Relaxed structures from a DFT study of a Si dangling bond (backed by three O) near the interface of SiO2 on the polar faces of 4H-SiC

They can include metastable forms and reference structures, such as a clean host or a free molecule. Learned potentials proposed many of the starting structures, and made any amorphous part.

A reaction's end (C91ClH9O63Si120), relaxed in r2SCAN:
284
Lattice="11.0972 0 0 -0.4268 11.089 0 -0.8096 0.6209 25.9901" pbc="T T T"
C 4.056 4.626 0.507
C 4.928 1.627 0.644
C 3.164 7.621 0.623
C 7.954 1.037 0.732
C 0.966 5.296 0.721
C 6.147 6.855 0.706
C 8.27 9.025 0.702
C 10.845 0.108 0.758
C 1.881 2.377 0.755
C 10.007 3.047 0.778
C 7.027 3.885 0.775
C 9.177 6.063 0.811
C 0.177 8.285 0.798
C 5.298 9.81 0.779
C 2.312 10.556 0.752
Si 3.621 2.891 1.232
Si 2.748 5.847 1.166
Si 6.59 2.17 1.345
Si 5.731 5.123 1.296
Si 7.846 7.317 1.348
Si 4.87 8.08 1.332
Si 1.89 8.814 1.338
Si 7.027 10.317 1.268
Si 1.454 0.657 1.374
Si 0.6 3.574 1.377
Si 8.732 4.313 1.385
Si -0.231 6.581 1.43
Si 9.977 9.496 1.373
Si 4.028 11.037 1.358
Si 9.627 1.361 1.489
C 2.746 5.84 3.122
C 6.59 2.148 3.232
C 3.616 2.894 3.16
C 5.724 5.107 3.195
C 7.871 7.316 3.231
C 4.873 8.069 3.216
C 1.901 8.802 3.227
C 7.029 10.309 3.189
C 4.03 11.032 3.238
C 1.464 0.665 3.255
C 9.597 1.385 3.325
C 0.614 3.606 3.257
C 8.731 4.353 3.259
C -0.225 6.569 3.284
C 9.996 9.518 3.255
Si 5.305 3.383 3.841
Si 2.337 4.122 3.817
Si 4.444 6.338 3.821
Si 1.493 7.069 3.847
Si 6.587 8.568 3.834
Si 6.166 0.426 3.858
Si 3.18 1.175 3.853
Si 0.206 1.893 3.916
Si 8.294 2.63 3.886
Si 10.441 4.841 3.887
Si 7.434 5.591 3.852
Si 9.578 7.801 3.885
Si 3.602 9.304 3.862
Si 0.615 10.023 3.876
Si 8.722 10.748 3.894
C 5.31 3.379 5.743
C 2.34 4.124 5.731
C 7.439 5.595 5.744
C 4.451 6.342 5.727
C 1.491 7.072 5.745
C 6.587 8.564 5.734
C 6.167 0.416 5.752
C 3.181 1.172 5.757
C 0.198 1.896 5.791
C 8.294 2.631 5.768
C 10.44 4.848 5.767
C 9.582 7.806 5.768
C 3.604 9.303 5.758
C 0.619 10.029 5.772
C 8.721 10.754 5.776
Si 1.479 0.668 6.402
Si 9.576 1.395 6.385
Si 6.583 2.137 6.377
Si 3.61 2.892 6.385
Si 0.637 3.628 6.38
Si 8.725 4.36 6.372
Si 5.727 5.11 6.361
Si 2.76 5.843 6.381
Si -0.219 6.577 6.37
Si 7.862 7.327 6.362
Si 4.882 8.066 6.37
Si 1.905 8.797 6.388
Si 10.008 9.531 6.397
Si 7.012 10.277 6.394
Si 4.034 11.026 6.389
C 5.725 5.114 8.246
C -0.214 6.584 8.247
C 7.86 7.335 8.239
C 1.478 0.673 8.292
C 9.575 1.395 8.258
C 6.58 2.13 8.261
C 3.612 2.889 8.286
C 0.643 3.631 8.259
C 8.729 4.36 8.25
C 2.758 5.844 8.281
C 4.885 8.066 8.267
C 1.906 8.799 8.28
C 10.009 9.538 8.282
C 7.013 10.283 8.287
C 4.033 11.024 8.287
Si 6.991 3.862 8.842
Si 9.161 6.117 8.831
Si 7.872 0.921 8.918
Si 4.881 1.656 8.942
Si 1.909 2.405 8.927
Si 10.038 3.11 8.854
Si 4.032 4.612 8.921
Si 1.052 5.349 8.913
Si 6.163 6.834 8.892
Si 3.187 7.568 8.919
Si 0.196 8.304 8.902
Si 8.295 9.049 8.905
Si 5.307 9.787 8.924
Si 2.33 10.526 8.917
Si -0.665 11.27 8.91
C 10.05 3.101 10.716
C 6.984 3.854 10.694
C 9.161 6.125 10.68
C 7.877 0.928 10.83
C 1.908 2.415 10.835
C 4.037 4.615 10.831
C 1.052 5.348 10.825
C 6.165 6.834 10.791
C 3.192 7.572 10.827
C 0.192 8.3 10.792
C 8.294 9.05 10.801
C 5.309 9.788 10.83
C 2.326 10.529 10.806
C -0.668 11.28 10.802
C 4.879 1.656 10.872
Si 8.731 4.36 11.111
Si 1.472 0.68 11.415
Si 5.77 5.098 11.4
Si -0.257 6.566 11.404
Si 7.881 7.305 11.396
Si 1.894 8.804 11.422
Si 10.013 9.549 11.4
Si 7.019 10.285 11.447
Si 9.587 1.432 11.457
Si 6.605 2.17 11.458
Si 3.601 2.908 11.51
Si 0.604 3.627 11.464
Si 2.764 5.849 11.465
Si 4.901 8.065 11.472
Si 4.02 11.003 11.483
C 8.738 4.346 12.836
C 1.477 0.684 13.273
C 5.815 5.088 13.284
C -0.283 6.54 13.306
C 7.901 7.278 13.294
C 1.875 8.802 13.295
C 10.016 9.566 13.269
C 7.02 10.287 13.337
C 9.585 1.461 13.436
C 6.62 2.184 13.392
C 0.565 3.632 13.419
C 2.783 5.865 13.374
C 4.92 8.061 13.419
C 4.019 10.986 13.403
C 3.584 2.929 13.48
Si 7.637 5.446 13.811
Si 8.356 2.886 13.893
Si 10.196 4.8 13.863
Si 4.554 6.305 13.94
Si 1.42 7.081 13.909
Si 9.598 7.822 13.852
Si 0.617 10.051 13.892
Si 8.73 10.787 13.934
Si 6.167 0.436 13.969
Si 3.165 1.153 13.97
Si 0.227 1.88 14.001
Si 5.352 3.421 13.98
Si 6.665 8.535 13.979
Si 3.552 9.223 14.033
Si 2.242 4.204 14.061
C 8.72 4.415 15.16
H 1.26 7.157 15.357
O 9.55 7.957 15.483
O 0.668 10.217 15.54
O 6.045 0.452 15.585
O 2.963 1.029 15.603
O 5.533 3.637 15.615
O 4.79 6.166 15.574
O 7.004 8.578 15.612
O 3.299 8.948 15.643
O 8.743 10.538 15.568
O 0.434 1.666 15.663
O 1.969 4.496 15.677
Si 8.507 9.026 16.136
Si 1.535 0.548 16.227
H 8.703 4.454 16.246
Si 5.171 4.915 16.544
Si 6.232 0.776 17.141
H 10.399 1.716 17.081
Si 2.389 5.131 17.121
O 2.469 6.748 17.119
Si 3.092 8.253 17.11
O 7.449 1.825 17.294
O 3.862 4.533 17.407
O 6.232 5.31 17.703
O 4.582 8.24 17.717
O 8.815 8.977 17.697
O 4.894 1.47 17.758
O 1.233 11.505 17.827
O 10.01 1.489 17.938
O 6.132 10.445 17.859
O 2.106 9.103 18.075
Si 8.616 2.147 18.367
O 1.491 4.581 18.355
O 8.766 3.769 18.49
Si 5.61 9.097 18.601
O 8.962 6.476 18.666
Si 8.428 7.993 18.914
Si 1.488 10.327 18.938
O 6.82 8.104 19
Si 4.541 2.22 19.154
O 2.975 2.587 19.274
Si 5.922 5.025 19.296
O 5.462 3.499 19.438
Si 8.751 5.07 19.455
O 0.073 10.027 19.646
Si 1.85 3.669 19.666
O 8.147 1.452 19.756
O 4.856 9.584 19.932
O 7.284 5.191 20.133
Cl 4.587 6.281 20.142
O 0.495 2.947 20.194
O 2.507 10.675 20.169
O 4.961 1.179 20.308
O 9.099 8.553 20.258
O 9.839 4.865 20.621
Si 4.061 10.77 20.659
Si -0.992 9.688 20.809
O 2.372 4.563 20.932
Si 8.648 1.151 21.26
Si -0.533 3.576 21.296
O 9.236 10.97 21.288
O 9.485 2.467 21.72
H 6.476 8.949 21.722
O 1.043 6.666 21.768
H 7.213 8.893 21.757
O -0.216 9.024 22.07
O 7.333 0.921 22.195
Si 1.612 5.207 22.209
O 4.517 10.644 22.209
O 0.36 4.187 22.524
Si 0.195 7.63 22.756
Si 5.615 11.503 23.059
O 9.957 6.801 23.203
O 2.499 5.473 23.537
O 5.205 1.544 23.825
O 1.144 7.911 24.045
O 8.821 4.46 24.097
O 4.128 3.693 24.228
O 9.755 2.029 24.313
O 5.062 5.988 24.313
O 3.935 8.187 24.269
O 6.677 8.227 24.315
O 2.38 10.116 24.33
O 8.704 10.369 24.332
O 6.156 10.636 24.297
O -0.007 11.238 24.328
O 2.613 1.586 24.366
Si 9.586 5.875 24.469
Si 3.671 5.161 24.614
Si 4.073 2.195 24.748
Si 5.31 7.506 24.831
Si 2.438 8.561 24.764
Si 7.312 9.662 24.84
Si 1.492 11.319 24.9
Si 9.625 11.623 24.884
Si 8.789 3.12 25.041
O 7.435 2.139 25.322
O -0.097 5.658 25.28
O 8.552 6.763 25.355
H 0.991 3.01 25.649
H 6.246 4.495 25.67
H -0.652 8.859 25.693
H 4.457 10.441 25.677

A reaction's end (C91ClH9O63Si120), relaxed in r2SCAN:
284
Lattice="11.0972 0 0 -0.4268 11.089 0 -0.8096 0.6209 25.9901" pbc="T T T"
C 4.056 4.63 0.507
C 4.927 1.629 0.645
C 3.162 7.622 0.625
C 7.954 1.037 0.734
C 0.963 5.298 0.723
C 6.156 6.857 0.706
C 8.272 9.022 0.702
C 10.845 0.11 0.757
C 1.88 2.38 0.754
C 10.006 3.048 0.779
C 7.027 3.886 0.776
C 9.174 6.062 0.823
C 0.177 8.285 0.798
C 5.297 9.812 0.778
C 2.312 10.558 0.751
Si 3.621 2.893 1.232
Si 2.746 5.849 1.165
Si 6.59 2.171 1.346
Si 5.733 5.125 1.295
Si 4.871 8.081 1.329
Si 1.889 8.816 1.338
Si 7.027 10.317 1.265
Si 1.454 0.659 1.373
Si 0.599 3.575 1.377
Si 8.731 4.313 1.392
Si -0.232 6.582 1.433
Si 7.849 7.318 1.358
Si 9.978 9.497 1.373
Si 4.028 11.039 1.357
Si 9.627 1.362 1.489
C 2.745 5.841 3.122
C 6.59 2.149 3.233
C 3.616 2.895 3.16
C 5.724 5.108 3.195
C 7.871 7.318 3.237
C 4.873 8.07 3.214
C 1.9 8.804 3.227
C 7.03 10.309 3.187
C 4.03 11.033 3.237
C 1.464 0.666 3.254
C 9.597 1.386 3.325
C 0.614 3.607 3.257
C 8.731 4.353 3.263
C -0.226 6.57 3.286
C 9.996 9.519 3.255
Si 5.305 3.384 3.84
Si 2.336 4.123 3.817
Si 4.444 6.339 3.82
Si 1.493 7.07 3.847
Si 6.587 8.57 3.835
Si 6.167 0.426 3.857
Si 3.18 1.176 3.852
Si 0.206 1.893 3.915
Si 8.294 2.629 3.888
Si 10.441 4.842 3.889
Si 7.434 5.592 3.854
Si 9.578 7.803 3.887
Si 3.602 9.305 3.861
Si 0.615 10.025 3.876
Si 8.722 10.749 3.894
C 5.31 3.38 5.742
C 2.341 4.125 5.73
C 7.44 5.595 5.745
C 4.451 6.343 5.726
C 1.491 7.073 5.744
C 6.587 8.565 5.735
C 6.167 0.416 5.751
C 3.181 1.172 5.756
C 0.199 1.897 5.791
C 8.295 2.63 5.768
C 10.441 4.849 5.768
C 9.583 7.807 5.769
C 3.605 9.303 5.756
C 0.619 10.029 5.771
C 8.722 10.754 5.776
Si 1.48 0.669 6.401
Si 9.577 1.395 6.385
Si 6.584 2.137 6.376
Si 3.61 2.893 6.384
Si 0.638 3.628 6.379
Si 8.726 4.361 6.372
Si 5.727 5.111 6.359
Si 2.76 5.844 6.38
Si -0.218 6.578 6.371
Si 7.863 7.328 6.362
Si 4.882 8.067 6.369
Si 1.905 8.798 6.388
Si 10.009 9.532 6.398
Si 7.013 10.278 6.394
Si 4.035 11.026 6.388
C 8.732 4.361 8.249
C 5.726 5.114 8.243
C -0.212 6.585 8.248
C 7.862 7.335 8.239
C 1.479 0.673 8.291
C 9.577 1.394 8.258
C 6.581 2.13 8.259
C 3.613 2.889 8.284
C 0.644 3.631 8.259
C 2.759 5.845 8.279
C 4.886 8.067 8.265
C 1.906 8.8 8.279
C 10.011 9.538 8.283
C 7.014 10.283 8.286
C 4.034 11.024 8.285
Si 6.993 3.862 8.838
Si 9.163 6.118 8.83
Si 7.875 0.921 8.916
Si 4.882 1.655 8.938
Si 1.91 2.404 8.925
Si 10.04 3.11 8.853
Si 4.034 4.612 8.918
Si 1.053 5.349 8.912
Si 6.164 6.835 8.889
Si 3.188 7.569 8.917
Si 0.198 8.304 8.904
Si 8.297 9.05 8.906
Si 5.309 9.787 8.922
Si 2.331 10.526 8.916
Si -0.664 11.27 8.911
C 10.052 3.1 10.716
C 6.987 3.855 10.688
C 9.164 6.125 10.679
C 7.88 0.927 10.827
C 1.908 2.414 10.833
C 4.039 4.614 10.826
C 1.053 5.347 10.824
C 6.167 6.835 10.787
C 3.194 7.573 10.825
C 0.195 8.3 10.797
C 8.297 9.051 10.802
C 5.311 9.789 10.827
C 2.327 10.528 10.806
C -0.666 11.279 10.803
C 4.881 1.656 10.867
Si 8.734 4.36 11.109
Si 1.473 0.68 11.416
Si 6.608 2.171 11.449
Si 5.773 5.098 11.393
Si -0.255 6.566 11.405
Si 7.884 7.304 11.394
Si 1.899 8.804 11.427
Si 10.015 9.548 11.404
Si 7.021 10.285 11.447
Si 9.588 1.431 11.458
Si 3.602 2.906 11.501
Si 0.605 3.626 11.463
Si 2.766 5.849 11.459
Si 4.904 8.066 11.466
Si 4.022 11.003 11.479
C 8.742 4.345 12.834
C 1.479 0.683 13.275
C 5.818 5.086 13.274
C -0.281 6.539 13.308
C 7.904 7.276 13.29
C 1.883 8.802 13.306
C 10.019 9.565 13.275
C 7.021 10.287 13.339
C 9.586 1.458 13.44
C 6.623 2.186 13.376
C 0.568 3.632 13.42
C 2.786 5.865 13.367
C 4.923 8.061 13.409
C 4.02 10.987 13.399
C 3.585 2.926 13.464
Si 7.639 5.444 13.807
Si 8.357 2.886 13.889
Si 10.197 4.799 13.863
Si 4.558 6.306 13.925
Si 1.425 7.078 13.909
Si 9.599 7.821 13.856
Si 0.621 10.052 13.898
Si 8.731 10.784 13.941
Si 6.166 0.443 13.959
Si 3.167 1.153 13.969
Si 0.228 1.879 14.004
Si 5.35 3.416 13.961
Si 2.251 4.201 14.05
Si 6.667 8.531 13.972
Si 3.565 9.225 14.038
C 8.719 4.412 15.159
H 1.269 7.151 15.357
O 9.545 7.954 15.486
O 0.681 10.22 15.545
O 6.017 0.505 15.569
O 2.966 1.04 15.604
O 5.508 3.62 15.595
O 4.804 6.176 15.555
O 6.998 8.557 15.604
O 8.734 10.526 15.575
O 0.434 1.666 15.668
O 2.004 4.491 15.669
O 3.359 8.96 15.664
Si 8.493 9.013 16.143
Si 1.54 0.555 16.233
H 8.697 4.452 16.245
Si 5.201 4.919 16.512
Si 6.251 0.742 17.133
H 10.392 1.724 17.103
Si 2.419 5.146 17.102
O 2.485 6.763 17.106
Si 3.095 8.27 17.122
O 7.44 1.82 17.302
O 3.9 4.58 17.41
O 6.314 5.287 17.619
O 8.794 8.949 17.705
O 6.226 10.365 17.711
O 1.237 11.513 17.835
O 4.913 1.327 17.855
O 4.532 8.238 17.856
O 9.997 1.49 17.955
O 2.064 9.097 18.058
O 1.51 4.621 18.334
Si 8.6 2.143 18.384
O 8.751 3.76 18.526
Si 5.659 9.126 18.592
O 8.975 6.467 18.694
Si 8.42 7.975 18.935
Si 1.494 10.331 18.942
O 6.804 8.071 19.032
Si 4.559 2.215 19.175
O 3 2.638 19.226
Si 5.92 5.019 19.209
O 5.543 3.46 19.337
Si 8.725 5.067 19.486
Si 1.879 3.712 19.643
H 4.847 5.884 19.662
O 0.087 10.035 19.67
O 8.13 1.428 19.764
O 5.041 9.824 19.885
O 7.242 5.226 20.119
O 2.557 10.643 20.143
O 0.525 2.991 20.166
H 3.378 7.257 20.316
O 9.083 8.563 20.271
O 4.87 1.29 20.453
O 9.808 4.856 20.658
Si 4.088 10.824 20.687
Si -0.992 9.684 20.821
O 2.42 4.641 20.888
Si 8.653 1.142 21.264
Si -0.516 3.572 21.284
O 9.238 10.963 21.3
Cl 3.812 7.607 21.47
O 9.517 2.447 21.701
O 0.963 6.629 21.764
O -0.218 9.02 22.08
O 7.348 0.921 22.213
Si 1.625 5.21 22.196
O 4.541 10.633 22.232
O 0.407 4.15 22.503
Si 0.175 7.622 22.766
Si 5.625 11.511 23.075
O 9.926 6.821 23.225
O 2.485 5.464 23.543
O 5.211 1.553 23.832
O 1.153 7.893 24.037
O 8.815 4.461 24.096
O 4.132 3.7 24.232
O 9.746 2.031 24.31
O 5.053 6.001 24.309
O 3.946 8.214 24.304
O 6.674 8.243 24.28
O 2.365 10.114 24.324
O 8.711 10.367 24.334
O 6.168 10.655 24.321
O -0.008 11.251 24.325
O 2.618 1.588 24.366
Si 9.564 5.88 24.478
Si 3.667 5.167 24.614
Si 4.075 2.201 24.75
Si 5.32 7.513 24.833
Si 2.433 8.562 24.766
Si 7.318 9.664 24.84
Si 1.491 11.324 24.898
Si 9.624 11.627 24.883
Si 8.784 3.122 25.042
O 7.431 2.143 25.325
O -0.114 5.667 25.284
O 8.519 6.755 25.364
H 0.991 3.013 25.648
H 6.249 4.496 25.671
H -0.653 8.859 25.692
H 4.455 10.443 25.676

A reaction's end (C91ClH9O63Si120), relaxed in r2SCAN:
284
Lattice="11.0972 0 0 -0.4268 11.089 0 -0.8096 0.6209 25.9901" pbc="T T T"
C 4.059 4.628 0.506
C 4.93 1.627 0.644
C 3.167 7.622 0.622
C 7.956 1.037 0.731
C 0.967 5.298 0.72
C 6.153 6.859 0.694
C 8.272 9.023 0.695
C 10.847 0.108 0.756
C 1.883 2.379 0.754
C 10.009 3.048 0.778
C 7.029 3.886 0.773
C 9.179 6.064 0.812
C 0.18 8.286 0.796
C 5.3 9.811 0.777
C 2.313 10.557 0.752
Si 3.623 2.892 1.231
Si 2.75 5.849 1.164
Si 6.592 2.171 1.344
Si 5.735 5.126 1.291
Si 7.849 7.318 1.347
Si 4.874 8.081 1.328
Si 1.892 8.815 1.337
Si 7.03 10.317 1.264
Si 1.455 0.658 1.373
Si 0.601 3.575 1.376
Si 8.734 4.314 1.385
Si -0.229 6.582 1.43
Si 9.979 9.496 1.37
Si 4.03 11.038 1.357
Si 9.629 1.361 1.488
C 2.748 5.84 3.12
C 6.592 2.149 3.231
C 3.617 2.895 3.159
C 5.726 5.109 3.192
C 7.872 7.317 3.23
C 4.875 8.069 3.212
C 1.902 8.803 3.226
C 7.031 10.309 3.186
C 4.032 11.033 3.237
C 1.465 0.666 3.254
C 9.599 1.385 3.324
C 0.616 3.607 3.256
C 8.733 4.354 3.258
C -0.224 6.569 3.284
C 9.997 9.519 3.253
Si 5.307 3.384 3.839
Si 2.338 4.123 3.816
Si 4.446 6.338 3.819
Si 1.494 7.07 3.846
Si 6.589 8.569 3.832
Si 6.168 0.426 3.856
Si 3.182 1.176 3.852
Si 0.207 1.893 3.915
Si 8.296 2.63 3.886
Si 10.443 4.841 3.887
Si 7.436 5.592 3.851
Si 9.579 7.802 3.884
Si 3.604 9.304 3.861
Si 0.616 10.024 3.875
Si 8.723 10.749 3.893
C 5.311 3.38 5.741
C 2.341 4.124 5.73
C 7.44 5.595 5.744
C 4.452 6.342 5.725
C 1.492 7.072 5.744
C 6.588 8.565 5.733
C 6.168 0.416 5.75
C 3.183 1.172 5.756
C 0.199 1.896 5.79
C 8.295 2.631 5.767
C 10.441 4.848 5.767
C 9.583 7.806 5.767
C 3.606 9.303 5.756
C 0.62 10.029 5.771
C 8.722 10.754 5.775
Si 1.48 0.668 6.401
Si 9.577 1.395 6.385
Si 6.584 2.137 6.377
Si 3.611 2.892 6.384
Si 0.638 3.628 6.38
Si 8.726 4.361 6.372
Si 5.728 5.111 6.36
Si 2.761 5.843 6.38
Si -0.218 6.578 6.37
Si 7.863 7.327 6.362
Si 4.883 8.066 6.37
Si 1.906 8.797 6.387
Si 10.009 9.531 6.397
Si 7.014 10.277 6.394
Si 4.036 11.026 6.388
C 8.73 4.36 8.25
C 5.726 5.114 8.245
C -0.213 6.584 8.247
C 7.862 7.335 8.239
C 1.479 0.673 8.291
C 9.576 1.394 8.258
C 6.581 2.13 8.261
C 3.613 2.888 8.285
C 0.644 3.631 8.259
C 2.759 5.844 8.28
C 4.886 8.066 8.266
C 1.907 8.799 8.279
C 10.011 9.538 8.281
C 7.014 10.282 8.287
C 4.034 11.023 8.287
Si 6.992 3.861 8.842
Si 9.162 6.117 8.831
Si 7.874 0.921 8.918
Si 4.882 1.655 8.941
Si 1.91 2.404 8.927
Si 10.039 3.11 8.854
Si 4.033 4.611 8.921
Si 1.053 5.349 8.913
Si 6.164 6.834 8.892
Si 3.188 7.568 8.919
Si 0.197 8.303 8.902
Si 8.296 9.049 8.906
Si 5.309 9.787 8.924
Si 2.331 10.526 8.916
Si -0.664 11.269 8.91
C 10.051 3.1 10.716
C 6.985 3.853 10.694
C 9.162 6.124 10.68
C 7.878 0.927 10.83
C 1.909 2.414 10.835
C 4.038 4.614 10.831
C 1.053 5.347 10.825
C 6.166 6.834 10.791
C 3.193 7.572 10.826
C 0.192 8.299 10.793
C 8.295 9.05 10.802
C 5.309 9.788 10.83
C 2.327 10.528 10.805
C -0.668 11.279 10.802
C 4.88 1.656 10.872
Si 8.732 4.359 11.112
Si 1.473 0.68 11.415
Si 5.771 5.097 11.401
Si -0.256 6.566 11.404
Si 7.882 7.304 11.397
Si 1.895 8.803 11.422
Si 10.014 9.548 11.402
Si 7.02 10.284 11.448
Si 9.587 1.431 11.458
Si 6.606 2.169 11.458
Si 3.602 2.907 11.51
Si 0.604 3.627 11.463
Si 2.765 5.848 11.465
Si 4.902 8.064 11.472
Si 4.021 11.003 11.483
C 8.739 4.345 12.836
C 1.478 0.683 13.273
C 5.816 5.087 13.284
C -0.283 6.539 13.307
C 7.902 7.277 13.295
C 1.876 8.801 13.295
C 10.017 9.565 13.271
C 7.021 10.286 13.339
C 9.586 1.459 13.438
C 6.62 2.183 13.393
C 0.565 3.631 13.417
C 2.784 5.865 13.375
C 4.921 8.059 13.418
C 4.019 10.985 13.403
C 3.585 2.928 13.48
Si 7.638 5.444 13.812
Si 8.357 2.885 13.894
Si 10.197 4.799 13.863
Si 4.555 6.303 13.942
Si 1.421 7.08 13.909
Si 9.599 7.821 13.855
Si 0.618 10.051 13.893
Si 8.731 10.785 13.938
Si 6.167 0.434 13.971
Si 3.165 1.152 13.971
Si 0.227 1.879 14
Si 5.353 3.42 13.982
Si 6.665 8.534 13.979
Si 3.554 9.221 14.032
Si 2.242 4.203 14.06
C 8.721 4.414 15.161
H 1.261 7.158 15.357
O 9.549 7.954 15.486
O 0.669 10.218 15.541
O 6.04 0.45 15.587
O 2.962 1.029 15.604
O 5.534 3.635 15.616
O 4.793 6.164 15.575
O 7.002 8.574 15.613
O 3.304 8.942 15.641
O 8.742 10.532 15.572
O 0.434 1.667 15.662
O 1.967 4.495 15.675
Si 8.504 9.02 16.141
Si 1.534 0.549 16.229
H 8.704 4.453 16.247
Si 5.171 4.912 16.547
Si 6.223 0.772 17.145
H 10.393 1.722 17.075
Si 2.388 5.126 17.12
O 2.47 6.745 17.116
Si 3.09 8.253 17.108
O 7.439 1.824 17.298
O 3.86 4.528 17.405
O 6.227 5.303 17.713
O 4.573 8.241 17.728
O 8.804 8.967 17.704
O 4.884 1.461 17.765
O 1.226 11.511 17.83
O 10.003 1.492 17.931
O 6.124 10.442 17.864
O 2.103 9.117 18.059
O 1.489 4.565 18.348
Si 8.61 2.144 18.368
O 8.756 3.765 18.499
Si 5.601 9.098 18.613
O 8.922 6.471 18.676
H 0.431 7.274 18.817
Si 8.41 7.993 18.928
Si 1.48 10.328 18.938
O 6.804 8.103 19.017
Si 4.529 2.209 19.162
O 2.963 2.575 19.282
Si 5.909 5.016 19.304
O 5.447 3.491 19.442
Si 8.732 5.065 19.466
H 0.515 7.027 19.51
O 0.061 10.035 19.643
Si 1.839 3.661 19.666
O 8.147 1.441 19.754
O 4.864 9.581 19.952
Cl 4.573 6.274 20.143
O 0.48 2.946 20.194
O 7.267 5.172 20.15
O 2.502 10.661 20.172
O 4.949 1.172 20.318
O 9.066 8.568 20.274
O 9.83 4.87 20.626
Si 4.054 10.761 20.671
Si -1 9.688 20.811
O 2.358 4.558 20.931
Si 8.644 1.148 21.26
Si -0.546 3.577 21.297
O 9.242 10.977 21.3
O 9.466 2.473 21.721
O 1.042 6.659 21.787
O -0.213 9.018 22.062
O 7.327 0.902 22.189
Si 1.607 5.195 22.217
O 4.51 10.637 22.222
O 0.351 4.181 22.528
Si 0.191 7.631 22.763
Si 5.609 11.5 23.061
O 9.951 6.806 23.205
O 2.495 5.461 23.543
O 5.205 1.548 23.822
O 8.817 4.463 24.098
O 1.139 7.916 24.051
O 4.138 3.695 24.232
O 9.755 2.031 24.311
O 5.063 5.992 24.305
O 3.932 8.188 24.264
O 6.673 8.24 24.274
O 2.381 10.119 24.329
O 8.706 10.372 24.328
O 6.158 10.646 24.305
O -0.005 11.241 24.326
O 2.614 1.59 24.366
Si 9.578 5.878 24.47
Si 3.675 5.162 24.615
Si 4.075 2.197 24.749
Si 5.314 7.512 24.815
Si 2.438 8.564 24.764
Si 7.314 9.664 24.832
Si 1.494 11.322 24.899
Si 9.627 11.626 24.881
Si 8.789 3.122 25.04
O 7.436 2.141 25.321
O -0.103 5.663 25.28
O 8.54 6.766 25.354
H 0.992 3.011 25.648
H 6.25 4.495 25.668
H -0.649 8.859 25.691
H 4.457 10.444 25.675
